Relaxed structures from a DFT study of these cases:
- a Ga dangling bond (backed by three N) with added F near the interface of SiO2 on the polar faces of Al0.25Ga0.75N
- a Ga dangling bond (backed by three N) near the interface of SiO2 on the polar faces of Al0.25Ga0.75N

They can include metastable forms and reference structures, such as a clean host or a free molecule. Learned potentials proposed many of the starting structures, and made any amorphous part.

A periodic cell (Al20FGa59H6N75O73Si33, net moment 1 μB), relaxed in r2SCAN:
267
Lattice="11.4786 0 0 -0.4415 11.4701 0 0.8757 -0.6175 24.9292" pbc="T T T"
N 2.272 8.841 0.373
N 8.512 7.161 0.47
N 4.652 11.124 0.489
N 3.28 5.697 0.647
N 9.417 4.147 0.665
N 6.281 4.843 0.661
N 0.175 6.441 0.684
N 5.427 7.921 0.667
N 1.891 0.402 0.849
N 1.044 3.387 0.848
N 10.764 9.559 0.848
N 7.8 10.329 0.813
N 10.387 1.124 0.927
N 7.248 1.892 0.852
N 4.139 2.707 0.933
Ga 4.059 9.374 1.032
Ga 8.043 5.389 1.234
Al 5.028 6.085 1.239
Ga 1.939 7.029 1.242
Ga 10.312 7.704 1.23
Ga 7.257 8.517 1.246
Ga 6.802 0.08 1.329
Ga 3.754 0.86 1.285
Ga 11.166 4.696 1.329
Al 1.061 10.058 1.296
Ga 9.03 2.388 1.402
Ga 2.792 3.981 1.429
Al 9.495 10.85 1.44
Al 0.607 1.648 1.456
Ga 5.926 3.153 1.478
N 4.061 9.36 2.966
N 5.042 6.117 3.095
N 8.049 5.444 3.227
N 1.997 7.021 3.235
N 10.273 7.719 3.211
N 7.127 8.475 3.228
N 1.114 9.975 3.211
N 6.787 0.087 3.284
N 3.729 0.878 3.267
N 0.637 1.643 3.32
N 8.988 2.405 3.347
N 11.183 4.694 3.279
Al 5.314 7.978 3.334
N 9.441 10.784 3.312
N 5.927 3.194 3.394
N 2.821 4.02 3.363
Ga 1.961 0.324 3.879
Ga 10.334 1.119 3.93
Ga 4.129 2.667 3.94
Ga 1.048 3.441 3.946
Ga 9.408 4.211 3.923
Al 6.329 4.971 3.887
Al 3.318 5.782 3.917
Ga 0.189 6.488 3.867
Ga 8.505 7.218 3.886
Al 2.453 8.763 3.885
Ga 10.796 9.499 3.871
Ga 7.652 10.263 3.915
Ga 4.573 11.03 3.868
Ga 7.222 1.869 3.962
F 4.259 7.762 4.705
N 1.941 0.344 5.829
N 6.324 4.978 5.805
N 3.25 5.725 5.847
N 0.208 6.448 5.849
N 8.555 7.24 5.847
N 10.77 9.517 5.822
N 10.326 1.117 5.867
N 7.194 1.824 5.902
N 4.123 2.638 5.886
N 0.998 3.443 5.881
N 9.445 4.216 5.875
N 2.369 8.773 5.861
N 7.638 10.306 5.877
N 4.6 10.968 5.861
Al 1.944 6.984 6.442
N 5.511 8.019 6.446
Al 6.761 0.068 6.487
Ga 3.707 0.828 6.477
Ga 0.623 1.626 6.478
Ga 8.984 2.396 6.461
Ga 5.905 3.177 6.489
Ga 2.782 3.945 6.472
Al 11.191 4.698 6.458
Ga 8.081 5.463 6.525
Ga 10.337 7.737 6.465
Ga 1.043 10.042 6.482
Ga 9.443 10.793 6.457
Ga 5.009 6.168 6.629
Ga 7.319 8.529 6.592
Al 4.103 9.265 6.554
N 11.187 4.668 8.347
N 1.939 6.957 8.35
N 6.758 0.1 8.39
N 3.676 0.887 8.44
N 0.653 1.577 8.425
N 8.98 2.383 8.383
N 2.81 3.91 8.413
N 10.288 7.768 8.421
N 9.438 10.772 8.399
N 5.873 3.223 8.451
N 8.036 5.444 8.486
N 4.146 9.26 8.47
N 1.056 10.101 8.454
N 5.054 6.203 8.613
N 7.178 8.489 8.558
Ga 10.316 1.105 8.988
Ga 7.212 1.903 9.034
Al 4.121 2.673 8.957
Ga 9.422 4.163 9.03
Ga 0.129 6.461 8.962
Ga 2.354 8.757 8.972
Ga 7.668 10.304 9.049
Al 1.96 0.372 9.066
Ga 1.032 3.387 9.05
Ga 3.258 5.668 9.092
Ga 10.774 9.54 9.099
Ga 4.559 11.06 9.076
Al 6.332 4.931 9.186
Ga 8.542 7.225 9.154
Al 5.423 8.006 9.179
N 4.095 2.727 10.797
N 10.307 1.119 10.894
N 9.437 4.101 10.945
N 0.152 6.485 10.887
N 2.349 8.676 10.907
N 1.997 0.392 11.019
N 7.262 1.913 10.989
N 0.994 3.307 10.997
N 7.698 10.3 10.963
N 6.329 4.921 11.141
N 3.192 5.713 11.079
N 8.549 7.237 11.092
N 10.826 9.58 11.102
N 4.538 11.033 11.06
N 5.347 8.078 11.181
Al 1.866 6.945 11.251
Ga 3.805 1.006 11.542
Ga 11.201 4.668 11.536
Ga 6.797 0.12 11.561
Al 0.555 1.54 11.579
Al 9.027 2.367 11.574
Ga 5.827 3.076 11.605
Ga 1.178 10.057 11.609
Ga 9.441 10.836 11.568
Ga 2.747 3.877 11.685
Ga 8.17 5.399 11.697
Ga 7.222 8.54 11.714
Al 3.945 9.337 11.681
Ga 4.98 6.212 11.827
Ga 10.342 7.741 11.775
O 5.079 1.972 13.053
O 2.675 9.782 13.129
O 11.721 0.952 13.198
H 2.78 3.718 13.2
O 6.962 -0.049 13.331
O 9.319 2.131 13.268
O 11.408 5.135 13.277
H 10.581 7.86 13.285
O 8.712 5.241 13.407
O 7.535 8.917 13.483
O 4.997 6.031 13.654
O 9.101 11.035 13.77
Si 10.306 1.082 13.983
Si 7.515 10.411 14.071
Si 10.106 5.234 14.21
O 3.27 7.704 14.609
Si 5.218 2.273 14.661
Si 3.012 9.291 14.688
O 6.398 3.413 14.776
O 4.413 10.04 14.914
Si 4.136 6.367 14.973
O 3.746 2.723 15.159
O 10.173 4.002 15.247
O 10.114 6.554 15.188
O 2.991 5.239 15.252
O 10.637 1.458 15.518
O 5.62 1.019 15.585
O 6.931 10.474 15.592
O 1.167 3.231 15.703
Si 2.699 3.753 15.831
O 1.899 9.563 15.826
O 7.759 5.6 15.897
Si 5.382 10.916 15.868
Si 11.081 2.951 16.035
Si 7.13 4.085 16.07
O 5.032 6.605 16.345
Si 8.957 6.675 16.293
O 8.643 8.273 16.522
O 10.922 9.669 16.635
O 8.141 3.021 16.752
O 5.923 4.287 17.141
Si 0.967 9.406 17.159
Si 9.479 9.404 17.349
O 2.996 3.786 17.397
O 4.875 10.563 17.353
O 10.631 3.065 17.6
O 8.624 10.758 17.631
Si 5.585 5.782 17.668
O 9.47 6.186 17.752
O 1.07 7.941 17.893
Si 9.072 2.976 18.091
O 1.427 10.546 18.236
O 6.917 6.295 18.491
Si 3.132 4.621 18.75
O 4.389 5.649 18.738
O 9.889 8.921 18.846
Si 5.368 -0.449 18.903
O 8.882 1.598 18.891
Si 8.426 5.791 18.928
Si 8.473 0.047 18.961
O 1.822 5.549 18.951
O 4.478 0.898 19.106
O 8.576 4.178 19.077
O 6.897 -0.055 19.154
Si 1.378 7.073 19.254
Si 1.68 -0.36 19.76
O 3.384 3.448 19.818
O 4.454 9.731 19.786
O 2.09 1.192 19.957
O 2.601 7.823 19.995
Si 3.575 1.866 20.068
O 11.573 6.894 20.246
Si 9.955 9.849 20.186
O 11.185 10.886 20.187
O 8.897 6.515 20.289
O 8.649 10.779 20.269
Si 3.266 9.113 20.704
O 2.149 10.279 20.802
Si 10.194 7.132 21.044
O 10.053 8.724 21.322
O 4.332 1.901 21.49
O 5.791 -0.255 22.025
O 3.63 8.655 22.227
O 10.13 6.452 22.546
Si 5.249 1.151 22.562
O 5.363 4.15 23.199
O 2.759 4.734 23.246
O 1.504 7.328 23.202
O 6.159 8.651 23.163
O 6.469 1.904 23.329
O 8.808 4.093 23.323
O 11.504 4.26 23.267
O 10.209 1.898 23.37
O 7.425 6.253 23.367
O 8.265 -0.565 23.494
O 1.564 0.912 23.501
O 4.724 6.585 23.487
Si 2.647 8.398 23.512
Ga 6.072 10.412 23.46
Ga 1.195 5.577 23.649
O 8.759 8.318 23.564
O 1.97 9.887 23.618
O 10.387 10.335 23.605
O 4.141 0.643 23.709
Ga 7.048 3.675 23.666
Si 8.983 6.729 23.656
Si 10.227 3.448 23.771
Si 4.21 5.061 23.776
Si 6.174 7.232 23.803
Ga 11.302 0.587 23.875
Si 2.722 -0.05 24.016
Si 8.907 9.853 23.967
H 8.096 1.251 24.755
H 5.096 2.14 24.849
H 1.949 2.749 24.751
H 11.589 9.041 24.756

A periodic cell (Al20FGa59H6N75O73Si33, net moment 1 μB), relaxed in r2SCAN:
267
Lattice="11.4786 0 0 -0.4415 11.4701 0 0.8757 -0.6175 24.9292" pbc="T T T"
N 8.52 7.161 0.435
N 2.297 8.834 0.425
N 3.248 5.681 0.615
N 4.64 11.064 0.564
N 9.395 4.156 0.666
N 6.257 4.859 0.667
N 0.164 6.435 0.68
N 5.431 7.916 0.652
N 1.024 3.385 0.838
N 10.759 9.565 0.834
N 7.809 10.381 0.767
N 1.886 0.41 0.865
N 10.381 1.135 0.913
N 7.225 1.904 0.862
N 4.144 2.692 0.952
Ga 8.023 5.409 1.238
Al 4.982 6.093 1.224
Ga 1.923 7.014 1.239
Ga 10.305 7.706 1.22
Ga 7.292 8.556 1.159
Ga 4.092 9.303 1.15
Ga 6.804 0.088 1.344
Ga 3.755 0.844 1.309
Ga 11.146 4.695 1.329
Al 1.057 10.062 1.283
Ga 9.015 2.393 1.398
Ga 2.779 3.961 1.405
Al 9.494 10.864 1.426
Al 0.596 1.65 1.459
Ga 5.919 3.179 1.509
N 4.91 6.122 3.065
N 7.245 8.555 3.066
N 8.021 5.469 3.229
N 1.969 7.008 3.235
N 10.287 7.723 3.203
N 4.144 9.194 3.203
N 1.124 9.977 3.199
N 6.781 0.097 3.296
N 3.742 0.841 3.285
N 0.629 1.637 3.322
N 8.975 2.411 3.345
N 2.791 3.978 3.345
N 11.162 4.69 3.278
N 9.459 10.803 3.3
N 5.917 3.238 3.422
Al 5.503 7.894 3.395
Ga 1.959 0.326 3.88
Ga 10.324 1.128 3.932
Ga 4.132 2.658 3.942
Ga 1.022 3.432 3.944
Ga 9.375 4.225 3.919
Al 6.286 5.054 3.95
Al 3.253 5.733 3.866
Ga 0.164 6.481 3.87
Ga 8.502 7.254 3.88
Al 2.404 8.744 3.877
Ga 10.793 9.5 3.859
Ga 7.67 10.275 3.888
Ga 4.592 11.004 3.92
Ga 7.206 1.891 3.972
F 6.287 7.09 4.732
N 1.937 0.341 5.829
N 3.264 5.763 5.794
N 2.4 8.749 5.813
N 10.776 9.514 5.813
N 10.318 1.111 5.869
N 7.197 1.815 5.911
N 4.113 2.649 5.888
N 0.997 3.447 5.88
N 9.44 4.218 5.874
N 6.31 4.917 5.876
N 0.209 6.45 5.851
N 8.561 7.258 5.869
N 7.618 10.281 5.864
N 4.59 11.017 5.894
Al 1.951 6.981 6.426
N 5.368 8.07 6.432
Al 6.769 0.067 6.495
Ga 3.692 0.858 6.488
Ga 0.616 1.625 6.477
Ga 8.981 2.399 6.463
Ga 5.903 3.152 6.518
Ga 2.786 3.965 6.457
Al 11.185 4.7 6.456
Ga 8.076 5.465 6.53
Ga 10.329 7.739 6.475
Ga 1.043 10.037 6.464
Ga 9.428 10.778 6.45
Ga 5.008 6.175 6.63
Ga 7.245 8.507 6.609
Al 4.049 9.341 6.553
N 11.189 4.669 8.345
N 1.947 6.956 8.334
N 6.769 0.096 8.399
N 3.676 0.892 8.449
N 0.656 1.575 8.423
N 8.983 2.384 8.386
N 2.815 3.921 8.402
N 10.297 7.77 8.43
N 1.069 10.093 8.437
N 9.442 10.768 8.394
N 5.873 3.209 8.478
N 8.041 5.446 8.496
N 4.149 9.264 8.465
N 5.056 6.207 8.616
N 7.178 8.485 8.571
Ga 10.317 1.103 8.985
Ga 7.219 1.899 9.046
Al 4.119 2.679 8.967
Ga 1.036 3.389 9.044
Ga 9.424 4.165 9.032
Ga 0.137 6.46 8.959
Ga 2.356 8.747 8.973
Al 1.962 0.369 9.064
Ga 3.263 5.673 9.096
Ga 10.78 9.54 9.095
Ga 7.675 10.293 9.056
Ga 4.569 11.07 9.079
Al 6.335 4.929 9.186
Ga 8.546 7.228 9.158
Al 5.43 8.005 9.187
N 4.09 2.731 10.806
N 10.31 1.118 10.892
N 9.442 4.099 10.946
N 0.16 6.483 10.884
N 2.354 8.675 10.905
N 1.999 0.389 11.015
N 7.266 1.912 11
N 0.998 3.305 10.992
N 7.705 10.3 10.97
N 6.332 4.922 11.143
N 3.195 5.714 11.081
N 8.556 7.237 11.099
N 10.834 9.581 11.098
N 4.542 11.034 11.06
N 5.35 8.08 11.187
Al 1.87 6.945 11.263
Ga 3.807 1.007 11.544
Ga 11.205 4.667 11.533
Ga 6.804 0.119 11.568
Al 0.558 1.539 11.576
Al 9.033 2.367 11.578
Ga 5.829 3.077 11.606
Ga 1.182 10.057 11.61
Ga 9.447 10.836 11.569
Ga 2.745 3.879 11.691
Ga 8.175 5.399 11.698
Ga 7.229 8.54 11.72
Al 3.95 9.338 11.683
Ga 4.984 6.211 11.829
Ga 10.349 7.741 11.773
O 5.079 1.965 13.053
O 2.678 9.782 13.126
O 11.726 0.947 13.195
H 2.772 3.728 13.207
O 6.965 -0.053 13.338
O 9.328 2.129 13.271
O 11.416 5.135 13.273
H 10.605 7.865 13.28
O 8.72 5.232 13.406
O 7.54 8.915 13.491
O 4.997 6.026 13.656
O 9.106 11.034 13.777
Si 10.313 1.079 13.985
Si 7.519 10.409 14.077
Si 10.114 5.232 14.207
O 3.271 7.704 14.601
Si 5.222 2.272 14.66
Si 3.018 9.291 14.686
O 6.403 3.411 14.768
O 4.418 10.039 14.911
Si 4.137 6.368 14.974
O 3.752 2.727 15.158
O 10.185 4.004 15.247
O 10.12 6.555 15.179
O 2.993 5.241 15.261
O 10.646 1.457 15.519
O 5.623 1.019 15.586
O 6.933 10.472 15.598
O 1.175 3.229 15.709
Si 2.705 3.752 15.837
O 1.907 9.565 15.826
O 7.761 5.606 15.887
Si 5.384 10.916 15.87
Si 11.088 2.951 16.037
Si 7.134 4.09 16.06
O 5.033 6.614 16.344
Si 8.962 6.679 16.283
O 8.654 8.278 16.513
O 10.935 9.671 16.636
O 8.146 3.028 16.743
O 5.926 4.293 17.128
Si 0.979 9.406 17.161
Si 9.488 9.407 17.343
O 3.005 3.78 17.403
O 4.869 10.565 17.353
O 10.633 3.063 17.6
O 8.634 10.762 17.626
Si 5.589 5.785 17.661
O 9.475 6.186 17.74
O 1.085 7.94 17.892
Si 9.072 2.979 18.086
O 1.444 10.543 18.24
O 6.922 6.3 18.48
O 4.398 5.648 18.736
Si 3.143 4.618 18.754
O 9.895 8.923 18.841
Si 5.37 -0.449 18.903
O 8.874 1.601 18.884
Si 8.429 5.795 18.916
Si 8.477 0.047 18.955
O 1.834 5.548 18.953
O 6.902 -0.067 19.149
O 4.491 0.904 19.112
O 8.576 4.182 19.07
Si 1.39 7.073 19.255
Si 1.688 -0.359 19.761
O 3.399 3.449 19.826
O 4.451 9.737 19.79
O 2.099 1.192 19.956
O 2.606 7.824 20.005
Si 3.583 1.866 20.076
O 11.579 6.893 20.237
Si 9.961 9.854 20.179
O 11.19 10.893 20.175
O 8.899 6.524 20.274
O 8.655 10.784 20.263
Si 3.269 9.117 20.713
O 2.146 10.278 20.813
Si 10.197 7.137 21.027
O 10.062 8.727 21.312
O 4.327 1.889 21.505
O 5.772 -0.27 22.056
O 3.64 8.662 22.235
O 10.13 6.456 22.526
Si 5.245 1.146 22.579
O 6.162 8.641 23.138
O 5.36 4.165 23.172
O 2.746 4.729 23.202
O 1.535 7.327 23.235
O 6.457 1.909 23.346
O 8.791 4.094 23.319
O 11.487 4.269 23.268
O 10.205 1.91 23.366
O 7.421 6.263 23.351
O 8.228 -0.555 23.47
O 1.573 0.9 23.493
O 4.703 6.591 23.485
Si 2.684 8.39 23.535
Ga 6.045 10.383 23.491
O 10.374 10.367 23.543
Ga 1.193 5.571 23.647
Si 8.982 6.739 23.633
O 8.765 8.335 23.557
O 4.147 0.645 23.738
Ga 7.034 3.683 23.673
Si 4.192 5.056 23.749
O 2 9.874 23.661
Si 10.21 3.458 23.773
Si 6.162 7.229 23.792
Ga 11.305 0.603 23.862
Si 8.899 9.887 23.929
Si 2.727 -0.05 24.034
H 1.918 2.741 24.742
H 11.585 9.04 24.742
H 8.06 1.267 24.766
H 5.122 2.111 24.868

A periodic cell (Al20FGa59H6N75O73Si33, charge +1), relaxed in HSE06:
267
Lattice="11.4786 0 0 -0.4415 11.4701 0 0.8757 -0.6175 24.9292" pbc="T T T"
N 2.331 8.856 0.408
N 8.56 7.185 0.477
N 4.676 11.122 0.534
N 9.464 4.173 0.675
N 6.299 4.891 0.708
N 3.336 5.725 0.691
N 0.234 6.457 0.697
N 5.476 7.954 0.702
N 10.819 9.582 0.827
N 7.84 10.361 0.84
N 1.938 0.431 0.868
N 10.434 1.166 0.918
N 7.278 1.935 0.859
N 1.098 3.417 0.86
N 4.182 2.725 0.962
Ga 4.105 9.371 1.096
Ga 8.08 5.408 1.217
Ga 10.375 7.729 1.197
Ga 7.308 8.543 1.236
Ga 6.832 0.12 1.313
Ga 3.796 0.879 1.306
Ga 11.213 4.717 1.331
Al 5.065 6.146 1.303
Ga 1.989 7.052 1.259
Al 1.111 10.084 1.28
Ga 9.068 2.413 1.392
Ga 2.841 4.004 1.446
Al 9.561 10.886 1.395
Al 0.654 1.679 1.452
Ga 5.959 3.192 1.5
N 4.103 9.314 3.062
N 8.079 5.452 3.214
N 5.061 6.225 3.196
N 10.358 7.74 3.176
N 7.223 8.513 3.234
N 1.16 10.002 3.203
N 6.805 0.127 3.27
N 3.778 0.886 3.289
N 0.689 1.674 3.319
N 9.022 2.422 3.339
N 11.224 4.714 3.282
N 2.055 7.04 3.264
N 9.524 10.824 3.272
N 5.956 3.244 3.417
N 2.87 4.044 3.388
Al 5.412 8.04 3.429
Ga 8.611 7.205 3.788
Ga 10.847 9.521 3.84
Ga 7.73 10.355 3.802
Ga 2.003 0.35 3.875
Ga 10.386 1.155 3.906
Ga 1.089 3.466 3.949
Ga 9.447 4.223 3.909
Al 6.36 5.017 3.915
Al 3.351 5.791 3.945
Ga 0.246 6.499 3.864
Al 2.457 8.792 3.891
Ga 4.61 11.033 3.898
Ga 7.252 1.907 3.955
Ga 4.17 2.681 3.956
F 5.026 8.148 5.144
N 1.985 0.347 5.823
N 10.375 1.147 5.844
N 6.357 5.031 5.83
N 0.28 6.455 5.843
N 8.677 7.205 5.751
N 10.839 9.524 5.793
N 7.719 10.4 5.777
N 7.22 1.859 5.892
N 4.155 2.655 5.897
N 1.058 3.472 5.881
N 9.484 4.225 5.858
N 3.386 5.822 5.879
N 2.515 8.756 5.85
N 4.656 10.965 5.879
Ga 7.498 8.588 6.131
Ga 9.015 2.408 6.443
Al 11.229 4.706 6.448
Ga 10.419 7.745 6.439
Ga 9.525 10.825 6.42
Al 6.791 0.103 6.46
Ga 3.745 0.83 6.482
Ga 0.67 1.644 6.466
Ga 5.926 3.203 6.498
Ga 2.841 3.992 6.477
Ga 8.126 5.46 6.503
Al 2.013 7.004 6.455
Ga 1.132 10.031 6.46
Al 4.301 9.231 6.613
Ga 5.152 6.234 6.774
N 6.059 8.152 7.156
N 11.156 4.659 8.329
N 9.366 10.737 8.346
N 6.706 0.093 8.352
N 3.645 0.878 8.435
N 0.616 1.56 8.406
N 8.954 2.37 8.36
N 2.777 3.899 8.409
N 1.894 6.948 8.357
N 10.208 7.757 8.377
N 1.004 10.086 8.426
N 5.845 3.213 8.453
N 7.985 5.413 8.452
N 6.87 8.395 8.475
N 4.053 9.241 8.509
N 4.976 6.157 8.709
Ga 0.074 6.455 8.943
Al 1.922 0.357 9.043
Ga 10.272 1.078 8.957
Ga 7.185 1.891 9.016
Al 4.089 2.663 8.959
Ga 0.995 3.371 9.034
Ga 9.393 4.147 9.012
Ga 2.278 8.749 8.991
Ga 7.566 10.266 8.956
Ga 3.18 5.636 9.134
Ga 8.434 7.189 9.072
Ga 10.712 9.526 9.061
Ga 4.505 11.041 9.073
Al 6.289 4.902 9.227
Al 5.228 7.959 9.317
N 4.048 2.712 10.796
N 10.248 1.085 10.856
N 9.386 4.086 10.921
N 11.555 6.476 10.855
N 2.266 8.66 10.928
N 7.622 10.243 10.867
N 1.945 0.372 10.989
N 7.217 1.884 10.96
N 0.935 3.289 10.973
N 8.448 7.232 11.002
N 4.478 11.011 11.047
N 3.11 5.693 11.115
N 10.751 9.565 11.052
N 6.281 4.897 11.165
Al 1.781 6.927 11.279
N 5.244 8.053 11.251
Ga 6.745 0.087 11.512
Ga 3.75 0.987 11.514
Al 0.497 1.52 11.537
Al 8.982 2.345 11.537
Ga 11.146 4.655 11.522
Ga 9.358 10.808 11.527
Ga 5.788 3.046 11.611
Ga 1.088 10.05 11.566
Ga 2.682 3.845 11.695
Ga 8.126 5.39 11.68
Ga 10.248 7.727 11.713
Ga 7.141 8.517 11.694
Al 3.857 9.334 11.729
Ga 4.907 6.172 11.873
O 11.686 0.926 13.149
O 5.064 1.982 13.053
O 9.294 2.123 13.223
H 2.713 3.633 13.208
O 11.413 5.165 13.242
H 10.439 7.84 13.233
O 2.672 9.751 13.152
O 6.928 -0.097 13.271
O 8.738 5.299 13.364
O 7.527 8.904 13.435
O 4.958 6.003 13.685
O 9.063 11.029 13.686
Si 10.277 1.072 13.933
Si 7.488 10.393 14.028
Si 10.118 5.254 14.189
Si 5.213 2.276 14.662
O 3.259 7.691 14.651
Si 3.008 9.277 14.716
O 6.395 3.41 14.779
O 4.406 10.025 14.942
Si 4.109 6.348 15.009
O 3.749 2.724 15.171
O 10.187 3.992 15.186
O 10.122 6.548 15.191
O 2.961 5.224 15.271
O 10.612 1.448 15.464
O 6.931 10.472 15.55
O 5.624 1.009 15.558
O 1.163 3.194 15.685
Si 2.683 3.734 15.843
O 1.889 9.564 15.84
O 7.764 5.592 15.883
Si 5.388 10.914 15.864
Si 11.071 2.934 15.993
Si 7.13 4.081 16.069
Si 8.959 6.664 16.291
O 5.019 6.577 16.368
O 8.65 8.26 16.523
O 10.919 9.662 16.65
O 8.149 3.023 16.736
O 5.934 4.274 17.145
Si 0.964 9.407 17.174
O 2.965 3.772 17.409
Si 9.475 9.392 17.355
O 4.915 10.582 17.361
O 10.629 3.05 17.556
O 8.604 10.735 17.634
Si 5.585 5.757 17.685
O 9.465 6.172 17.746
O 1.084 7.948 17.912
Si 9.08 2.967 18.071
O 1.42 10.551 18.246
O 6.92 6.269 18.502
Si 3.121 4.604 18.761
O 4.391 5.613 18.75
Si 5.385 -0.441 18.911
O 8.894 1.589 18.865
Si 8.432 5.771 18.926
O 9.887 8.921 18.852
Si 8.477 0.044 18.959
O 1.824 5.546 18.968
O 4.488 0.898 19.12
O 8.594 4.16 19.069
O 6.907 -0.047 19.184
Si 1.395 7.073 19.264
Si 1.688 -0.374 19.774
O 3.369 3.432 19.829
O 4.466 9.739 19.789
O 2.111 1.168 19.998
O 2.631 7.804 20
Si 3.587 1.858 20.084
Si 9.957 9.85 20.185
O 11.197 10.871 20.208
O 8.916 6.492 20.283
O 11.591 6.915 20.261
O 8.665 10.794 20.268
Si 3.286 9.101 20.699
O 2.151 10.245 20.803
Si 10.198 7.137 21.033
O 10.03 8.723 21.322
O 4.364 1.914 21.498
O 5.83 -0.221 22.062
O 3.667 8.658 22.225
O 10.139 6.474 22.545
Si 5.285 1.188 22.577
O 5.413 4.211 23.21
O 1.565 7.347 23.245
O 6.191 8.669 23.194
O 11.536 4.305 23.282
O 2.814 4.74 23.301
O 10.256 1.94 23.373
O 6.489 1.953 23.355
O 8.841 4.131 23.382
O 7.453 6.279 23.398
O 1.612 0.919 23.52
O 4.748 6.626 23.545
Si 2.716 8.408 23.528
Ga 6.088 10.423 23.483
O 8.278 -0.541 23.552
O 8.783 8.342 23.604
O 10.408 10.367 23.643
O 4.187 0.68 23.737
Ga 7.078 3.718 23.689
Ga 1.255 5.594 23.659
Si 9.012 6.752 23.664
O 2.053 9.901 23.66
Si 10.27 3.483 23.783
Si 4.261 5.092 23.816
Si 6.209 7.256 23.836
Ga 11.345 0.621 23.86
Si 2.777 -0.027 24.035
Si 8.93 9.879 23.992
H 11.655 9.065 24.737
H 8.113 1.302 24.764
H 2.011 2.779 24.766
H 5.141 2.148 24.877
